Relaxed crystal structures

CaCu3V4O12 (Im-3), relaxed in r2SCAN:
{"group": "Im-3", "cell": {"a": 7.264}, "sites": [["Ca", "2a", 0, 0, 0], ["Cu", "6b", 0, 0.5, 0.5], ["V", "8c", 0.25, 0.25, 0.25], ["O", "24g", 0, 0.1838, 0.3001]]}

YCu6O8 (Fm-3m), relaxed in r2SCAN:
{"group": "Fm-3m", "cell": {"a": 9.224}, "sites": [["Y", "4a", 0, 0, 0], ["Cu", "24d", 0, 0.25, 0.25], ["O", "32f", 0.1444, 0.1444, 0.1444]]}

Cu6CdO8 (Fm-3m), relaxed in r2SCAN:
{"group": "Fm-3m", "cell": {"a": 9.144}, "sites": [["Cd", "4a", 0, 0, 0], ["Cu", "24d", 0, 0.25, 0.25], ["O", "32f", 0.1455, 0.1455, 0.1455]]}

LiCuCo4O8 (F-43m), relaxed in r2SCAN:
{"group": "F-43m", "cell": {"a": 7.98}, "sites": [["Li", "4a", 0, 0, 0], ["Cu", "4c", 0.25, 0.25, 0.25], ["Co", "16e", 0.6266, 0.6266, 0.6266], ["O", "16e", 0.3893, 0.3893, 0.3893], ["O", "16e", 0.8614, 0.8614, 0.8614]]}

Cu2MgCo3O8 (R-3m), relaxed in r2SCAN:
{"group": "R-3m", "cell": {"a": 5.66, "c": 14.369}, "sites": [["Mg", "3a", 0, 0, 0], ["Co", "9d", 0.5, 0, 0.5], ["Cu", "6c", 0, 0, 0.378], ["O", "6c", 0, 0, 0.2369], ["O", "18h", 0.1526, -0.1526, 0.0949]]}

Cu2VO4 (I41/amd), relaxed in r2SCAN:
{"group": "I4_1/amd", "origin": 2, "cell": {"a": 5.606, "c": 9.978}, "sites": [["Cu", "8c", 0, 0, 0], ["V", "4b", 0, 0.25, 0.375], ["O", "16h", 0, 0.0064, 0.7232]]}
